Relaxed crystal structures

Mg3Zn12SnS16 (I-43m), relaxed in r2SCAN:
{"group": "I-43m", "cell": {"a": 11.012}, "sites": [["Mg", "6b", 0, 0.5, 0.5], ["Zn", "24g", 0.2463, 0.2463, 0.5001], ["Sn", "2a", 0, 0, 0], ["S", "8c", 0.1424, 0.1424, 0.1424], ["S", "24g", 0.1257, 0.1257, 0.6291]]}

Mg3Zn12SnS16 (I-43m), no spin, relaxed in r2SCAN:
{"group": "I-43m", "cell": {"a": 11.012}, "sites": [["Mg", "6b", 0, 0.5, 0.5], ["Zn", "24g", 0.2463, 0.2463, 0.5], ["Sn", "2a", 0, 0, 0], ["S", "8c", 0.1425, 0.1425, 0.1425], ["S", "24g", 0.1257, 0.1257, 0.6291]]}

SrMg3Zn12S16 (I-43m), relaxed in r2SCAN:
{"group": "I-43m", "cell": {"a": 11.029}, "sites": [["Sr", "2a", 0, 0, 0], ["Mg", "6b", 0, 0.5, 0.5], ["Zn", "24g", 0.2455, 0.2455, 0.4987], ["S", "8c", 0.3557, 0.3557, 0.3557], ["S", "24g", 0.1251, 0.1251, 0.3703]]}

Mg4Zn12TeS15 (R3m), relaxed in r2SCAN:
{"group": "R3m", "cell": {"a": 15.57, "c": 9.51}, "sites": [["Mg", "3a", 0, 0, 0], ["Mg", "9b", 0.1657, 0.8343, 0.3653], ["Zn", "9b", 0.0841, 0.9159, 0.695], ["Zn", "9b", 0.243, 0.757, 0.0375], ["Zn", "18c", 0.0853, 0.4166, 0.6981], ["Te", "3a", 0, 0, 0.2823], ["S", "9b", 0.087, 0.913, 0.9418], ["S", "9b", 0.1668, 0.8332, 0.6196], ["S", "9b", 0.2509, 0.7491, 0.2838], ["S", "18c", 0.082, 0.411, 0.9459]]}

Mg3CdZn12S16 (I-43m), relaxed in r2SCAN:
{"group": "I-43m", "cell": {"a": 10.939}, "sites": [["Mg", "6b", 0, 0.5, 0.5], ["Cd", "2a", 0, 0, 0], ["Zn", "24g", 0.249, 0.249, 0.4998], ["S", "8c", 0.1321, 0.1321, 0.1321], ["S", "24g", 0.1274, 0.1274, 0.6283]]}

Mg4Zn12SeS15 (R3m), relaxed in r2SCAN:
{"group": "R3m", "cell": {"a": 15.484, "c": 9.473}, "sites": [["Mg", "3a", 0, 0, 0], ["Mg", "9b", 0.1663, 0.8337, 0.3444], ["Zn", "9b", 0.0835, 0.9165, 0.6763], ["Zn", "9b", 0.2471, 0.7529, 0.0132], ["Zn", "18c", 0.084, 0.4166, 0.6772], ["Se", "3a", 0, 0, 0.2654], ["S", "9b", 0.0859, 0.9141, 0.9239], ["S", "9b", 0.1667, 0.8333, 0.5998], ["S", "9b", 0.2516, 0.7484, 0.2605], ["S", "18c", 0.084, 0.4133, 0.9252]]}

CaMg3Zn12S16 (I-43m), relaxed in r2SCAN:
{"group": "I-43m", "cell": {"a": 10.988}, "sites": [["Ca", "2a", 0, 0, 0], ["Mg", "6b", 0, 0.5, 0.5], ["Zn", "24g", 0.2471, 0.2471, 0.4992], ["S", "8c", 0.3618, 0.3618, 0.3618], ["S", "24g", 0.1262, 0.1262, 0.371]]}

Mg4Zn11BeS16 (I-42m), relaxed in r2SCAN:
{"group": "I-42m", "cell": {"a": 10.863, "c": 10.809}, "sites": [["Mg", "8i", 0.2478, 0.2478, 0.5004], ["Zn", "2a", 0, 0, 0], ["Zn", "4c", 0, 0.5, 0], ["Zn", "16j", 0.0002, 0.247, 0.2537], ["Be", "2b", 0, 0, 0.5], ["S", "8i", 0.1134, 0.1134, 0.6181], ["S", "8i", 0.1228, 0.1228, 0.1278], ["S", "16j", 0.1212, 0.3761, 0.8707]]}
